Relaxed structures: amorphous Ni60Co23B17

A learned potential made each cell by melting and quenching, and DFT then relaxed it at 0 K.

A cell of the glass, with its volume free (17 B, 23 Co and 60 Ni atoms), relaxed in r2SCAN:
100
Lattice="9.9627 0 0 0 9.9627 0 0 0 9.9627" pbc="T T T"
B 1.2 8.767 0.025
B 5.988 5.231 0.091
Ni 8.863 2.899 0.245
Ni 6.472 3.309 0.19
Ni 2.722 5.516 0.205
Ni 0.623 6.83 0.247
Ni 4.068 3.353 0.279
Ni 2.653 0.074 0.388
Co 5.079 1.039 0.447
Co 8.403 5.434 0.627
Ni 1.941 2.35 0.67
Co 0.142 0.621 0.751
Ni 8.544 8.042 1.086
Ni 0.704 4.398 1.217
Ni 2.75 7.727 1.313
Co 4.877 6.828 1.544
Ni 7.434 1.444 1.626
B 5.615 2.541 1.713
Co 6.422 9.011 1.656
B 1.67 6.061 1.843
Ni 5.368 4.478 2.081
Co 0.73 8.584 2.05
Co 7.016 6.311 2.332
B 5.5 0.931 2.442
Co 3.75 2.152 2.423
Ni 7.887 3.92 2.352
Ni 4.032 9.506 2.375
Ni 9.797 2.417 2.505
B 1.736 3.052 2.462
Ni 2.915 4.63 2.549
Ni 9.742 6.388 2.457
Ni 1.7 0.821 2.61
Ni 9.069 0.094 2.841
B 2.305 8.919 3.297
Ni 8.191 8.003 3.482
B 8.194 1.757 3.616
Co 6.296 2.553 3.619
Ni 2.1 6.937 3.571
Co 5.764 7.989 3.582
Co 6.833 0.134 3.725
Ni 0.671 4.484 3.714
Ni 4.451 6.077 3.817
Co 6.425 4.869 4.23
Ni 8.531 5.735 4.239
Ni 2.113 2.632 4.349
Co 4.584 0.942 4.36
Ni 4.388 3.496 4.52
Ni 0.433 8.635 4.482
Ni 8.57 3.446 4.631
Ni 3.78 8.466 4.638
Ni 2.18 0.261 4.837
Ni 9.811 1.265 4.856
Co 2.654 5.048 5.031
B 0.44 3.127 5.302
B 8.861 7.354 5.302
Ni 0.681 6.365 5.403
Ni 6.839 7.068 5.509
Ni 8.209 9.305 5.484
Ni 7.403 1.631 5.626
B 3.448 6.781 5.59
B 3.375 1.842 5.727
Ni 5.834 9.438 5.808
Co 4.933 5.36 6.059
B 0.736 9.831 6.181
Ni 6.829 3.912 6.335
Ni 2.139 8.085 6.414
Ni 3.6 0.077 6.635
Ni 1.488 1.855 6.593
Ni 5.229 2.084 6.584
Ni 3.329 3.529 6.728
Ni 1.056 4.379 6.672
Ni 8.733 5.604 6.658
Ni 9.71 8.171 6.875
Co 9.061 3.083 7.01
Ni 4.615 7.729 7.044
B 7.133 0.343 7.071
Ni 9.136 0.655 7.297
Ni 3.039 5.823 7.434
Co 7.223 8.33 7.599
Co 6.461 6.153 7.675
Ni 0.891 6.469 7.883
Ni 5.428 0.227 8.146
Ni 1.515 9.841 8.12
Co 7.241 2.008 8.239
Ni 5.151 4.166 8.217
Ni 3.343 1.691 8.52
Ni 7.686 4.435 8.531
B 3.512 9.573 8.55
Ni 0.56 2.085 8.74
Co 2.202 3.836 8.746
Co 8.622 6.771 8.72
B 5.256 2.253 8.754
Co 0.008 4.573 8.852
Ni 2.627 7.796 8.861
Ni 4.597 6.36 9.128
Ni 9.442 8.972 9.071
B 8.791 1.084 9.268
Ni 7.27 9.781 9.571
Co 6.661 7.216 9.886
Ni 4.719 8.662 9.88

A cell of the glass, with its volume free (17 B, 23 Co and 60 Ni atoms), relaxed in r2SCAN:
100
Lattice="9.9543 0 0 0 9.9543 0 0 0 9.9543" pbc="T T T"
Ni 8.233 4.582 0.02
Ni 7.752 6.977 0.026
Ni 9.405 0.268 0.125
Ni 0.078 2.843 0.189
Ni 7.703 1.977 0.292
Co 2.228 6.802 0.373
Co 1.697 9.087 0.425
Ni 6.121 3.917 0.491
Co 5.321 6.169 0.593
Ni 3.971 2.348 0.651
Ni 3.997 8.34 0.678
B 8.692 8.44 1.003
Ni 5.268 0.338 1.421
B 0.832 1.155 1.404
B 5.914 2.192 1.405
Ni 9.821 6.92 1.706
Ni 6.163 7.998 1.709
B 7.743 3.388 1.801
Ni 7.66 9.882 1.823
Ni 3.968 4.448 1.94
Co 2.749 0.511 2.02
Co 1.929 2.904 1.978
Co 9.611 4.292 2.011
Ni 7.546 5.685 2.012
Co 1.736 5.329 2.08
Ni 9.089 1.887 2.211
Ni 0.086 9.381 2.29
Ni 3.888 6.742 2.478
B 5.642 5.848 2.644
Ni 2.054 8.089 2.689
Ni 6.093 3.882 2.806
Co 4.321 2.152 2.991
Ni 6.806 1.66 3.105
Ni 8.025 7.866 3.22
Ni 4.367 9.117 3.309
B 6.467 9.396 3.411
Co 0.869 1.331 3.607
B 2.905 4.111 3.702
Ni 9.374 5.737 3.779
B 2.449 2.406 3.96
Co 8.352 3.425 3.993
Ni 5.718 7.394 4.042
B 1.368 9.465 3.98
Ni 8.552 0.274 4.143
Ni 0.865 3.817 4.095
Ni 2.151 6.085 4.216
Co 6.993 5.474 4.32
Ni 0.131 7.932 4.349
Co 4.494 5.216 4.397
B 3.729 7.38 4.464
Ni 3.013 0.574 4.602
Ni 5.578 0.763 4.854
B 9.539 1.989 4.984
Ni 6.218 3.257 4.999
Ni 3.943 2.725 5.282
Ni 2.185 8.284 5.395
Ni 6.948 8.88 5.407
Ni 8.297 6.866 5.649
B 8.85 8.822 5.663
Ni 0.385 0.159 5.785
Ni 1.5 2.244 5.853
Ni 2.437 4.426 5.95
Co 0.45 5.735 5.872
Ni 4.45 8.732 5.924
Ni 7.812 1.601 6.048
Ni 9.416 3.597 6.265
Ni 5.875 6.743 6.329
B 4.326 0.879 6.371
Ni 7.378 4.786 6.433
Ni 3.478 6.526 6.394
Co 4.936 4.564 6.654
Ni 2.628 0.153 6.906
Ni 0.198 7.857 6.936
Ni 5.644 2.242 6.972
Ni 6.006 9.882 7.359
Co 8.53 9.634 7.576
B 1.423 1.569 7.715
Co 3.346 2.333 7.702
Co 7.496 7.675 7.744
B 3.025 4.514 7.808
Co 9.011 5.813 7.924
Ni 1.593 6.033 7.945
Ni 9.372 1.831 8.038
Ni 1.215 3.559 8.001
B 7.326 1.277 8.109
Ni 7.347 3.279 8.207
Co 2.692 8.11 8.203
Ni 0.826 9.726 8.262
B 9.265 3.828 8.437
Ni 6.352 5.599 8.474
Ni 5.246 7.928 8.561
Ni 3.896 6.038 8.734
Co 4.705 3.772 8.767
Co 3.845 0.111 9.069
Ni 5.672 1.543 9.235
Co 0.039 7.698 9.336
Co 7.034 9.329 9.537
Ni 1.943 1.503 9.679
Ni 2.609 4.223 9.879
Ni 0.456 5.266 9.878

A cell of the glass, with its volume free (17 B, 23 Co and 60 Ni atoms), relaxed in r2SCAN:
100
Lattice="9.9745 0 0 0 9.9745 0 0 0 9.9745" pbc="T T T"
B 1.972 9.617 0.003
Co 5.671 8.364 0.098
Co 7.736 4.54 0.217
B 4.371 5.256 0.321
Ni 1.209 7.582 0.337
Ni 3.657 3.274 0.463
Ni 3.602 0.709 0.625
Ni 8.949 6.658 0.643
Ni 0.073 9.789 0.603
Ni 8.199 1.298 0.831
B 9.609 4.677 0.778
Ni 7.883 8.691 0.769
Ni 1.261 3.529 0.906
Ni 2.516 5.481 0.919
Ni 6.039 0.607 1.123
Ni 6.189 3.069 1.073
Ni 6.098 6.011 1.091
B 0.193 1.785 1.221
Ni 4.008 6.995 1.704
Co 8.881 3.218 2.044
B 8.418 5.27 1.999
B 6.275 7.802 1.974
Ni 2.213 9.1 1.975
Ni 0.493 5.699 2.212
Ni 1.967 1.648 2.256
B 2.72 3.655 2.272
Ni 4.504 4.561 2.336
B 1.95 7.107 2.302
Co 4.653 9.128 2.259
Co 9.894 8.181 2.425
Ni 4.545 1.985 2.485
Ni 9.589 0.71 2.896
Ni 7.248 9.314 2.918
Ni 6.78 4.608 2.98
Ni 7.832 6.898 3
Co 7.02 2.036 3.12
B 5.703 0.544 3.296
Ni 0.971 3.584 3.342
Ni 2.62 5.506 3.432
Ni 5.471 6.883 3.593
B 5.417 3.37 3.791
Ni 3.308 0.406 3.88
Ni 8.925 4.808 3.923
Ni 3.114 7.857 3.903
Ni 3.325 3.146 4.134
Ni 1.18 9.306 4.216
Ni 0.68 6.674 4.325
Ni 8.938 2.413 4.448
Co 8.954 8.496 4.546
Co 5.162 9.048 4.56
Co 1.329 1.73 4.686
B 6.974 5.755 4.669
Co 5.301 1.697 4.918
Ni 4.83 5.023 4.908
Ni 7.285 0.296 5.059
Ni 7.023 3.712 5.221
Ni 6.923 7.683 5.389
Co 0.484 3.944 5.588
Ni 9.599 0.484 5.687
Ni 2.646 6.291 5.657
Ni 8.776 6.151 5.787
Co 3.251 1.547 6.006
Co 2.742 9.065 6.075
Co 0.636 8.032 6.238
Ni 2.741 4.025 6.283
Ni 4.575 7.325 6.25
Ni 5.083 9.778 6.717
Co 8.893 2.746 6.797
Ni 5.061 3.441 6.78
Ni 6.412 5.604 6.782
Ni 6.755 1.577 6.921
B 4.213 5.38 6.873
Ni 0.858 5.726 6.985
Ni 8.35 9.03 7.046
Ni 1.217 1.426 7.072
B 7.009 3.663 7.233
B 7.826 7.047 7.197
B 4.766 1.572 7.312
Ni 6.267 8.158 7.73
Co 8.618 4.838 7.937
Ni 2.391 7.337 7.925
B 4.188 8.412 7.945
Ni 1.043 3.564 7.963
Co 3.152 0.208 8.192
Co 3.183 2.587 8.191
Co 0.869 9.305 8.23
Ni 9.487 7.279 8.307
Ni 9.174 1.009 8.367
Ni 3.019 4.943 8.573
Co 4.752 6.548 8.661
Ni 7.018 0.09 8.91
Ni 7.327 2.622 8.889
Ni 5.602 4.344 8.981
B 8.851 9.101 9.04
Co 7.196 6.526 9.053
Ni 5.169 1.765 9.193
Co 0.712 5.466 9.314
Co 9.438 3.021 9.529
Ni 1.491 1.54 9.556
Ni 3.416 8.346 9.821

A cell of the glass, with its volume free (17 B, 23 Co and 60 Ni atoms), relaxed in r2SCAN:
100
Lattice="9.984 0 0 0 9.984 0 0 0 9.984" pbc="T T T"
Co 9.135 2.024 0.112
Ni 3.188 3.274 0.148
B 0.793 0.333 0.218
Ni 8.993 9.522 0.5
Ni 6.804 0.618 0.951
Co 3.136 7.293 0.961
Ni 4.682 9.236 1.117
Co 4.866 1.922 1.215
Co 6.692 3.333 1.155
Co 4.824 4.792 1.327
Co 2.13 5.105 1.324
Co 9.791 5.802 1.345
Ni 2.441 1.188 1.43
Co 7.053 8.168 1.382
Ni 7.273 5.77 1.464
Ni 1.407 8.935 1.537
Co 8.935 3.712 1.703
Co 1.095 3.043 1.831
Co 5.236 7.121 2.306
B 8.078 9.758 2.277
Ni 9.929 0.838 2.364
Ni 9.208 7.927 2.42
Co 3.316 3.322 2.671
Ni 1.372 6.911 2.71
Ni 7.624 1.738 2.889
B 2.23 0.037 3.018
B 7.447 3.793 3.022
Co 3.512 5.797 3.001
Ni 6.078 9.446 3.14
Ni 4.112 0.821 3.253
Co 5.514 2.889 3.328
Ni 3.393 8.37 3.298
Ni 6.052 5.192 3.531
Ni 8.692 5.3 3.504
Co 1.14 4.672 3.574
Ni 7.293 7.302 3.627
Ni 1.761 1.839 3.852
Ni 9.544 2.846 3.906
Ni 0.761 9.067 3.931
Ni 8.323 9.744 4.222
B 9.951 0.922 4.532
B 4.68 9.187 4.651
Ni 4.003 4.488 4.797
Ni 2.352 6.586 4.847
Ni 4.94 6.864 4.792
Co 6.27 1.203 4.852
Ni 7.325 3.565 4.943
Ni 9.958 6.874 4.924
Ni 2.729 0.013 5.055
B 8.365 7.975 5.214
Ni 3.828 2.146 5.372
B 5.452 3.212 5.355
Ni 6.472 8.613 5.528
Ni 1.931 3.691 5.609
B 1.56 8.373 5.596
Ni 9.542 4.399 5.713
Ni 7.674 5.987 5.65
Ni 8.58 1.714 5.833
B 1.154 5.487 5.963
Ni 9.726 9.212 6.138
Ni 1.036 1.486 6.209
Ni 3.576 8.16 6.165
Ni 4.871 0.163 6.427
Ni 5.669 4.857 6.492
B 6.077 6.817 6.495
Ni 3.479 5.87 6.78
Ni 5.78 2.272 7.076
Ni 1.263 7.116 7.102
Ni 8.052 7.784 7.199
Ni 7.285 0.232 7.331
Ni 7.678 3.828 7.328
Ni 1.877 9.466 7.289
B 1.947 2.835 7.396
Ni 3.81 3.643 7.531
Co 3.284 1.377 7.684
B 8.184 1.938 7.77
Co 9.874 3.084 7.761
Ni 1.667 4.762 7.787
Co 9.377 5.66 7.785
Ni 5.44 8.134 7.772
B 3.811 9.325 7.875
B 4.955 6.119 8.062
Ni 9.688 0.643 8.161
Ni 6.944 6.054 8.229
B 8.743 8.968 8.511
Co 3.171 7.528 8.556
Ni 5.167 0.474 8.953
Ni 0.62 8.53 9.039
Ni 6.868 2.149 9.15
Ni 5.644 4.239 9.062
Co 1.513 1.884 9.187
Co 3.493 5.408 9.323
Ni 6.954 8.862 9.262
Ni 1.2 6.377 9.509
Ni 8.181 4.462 9.565
Ni 2.741 9.634 9.583
B 3.596 1.397 9.72
Ni 8.651 7.107 9.696
Co 0.577 4.037 9.799
Ni 5.415 6.903 9.941
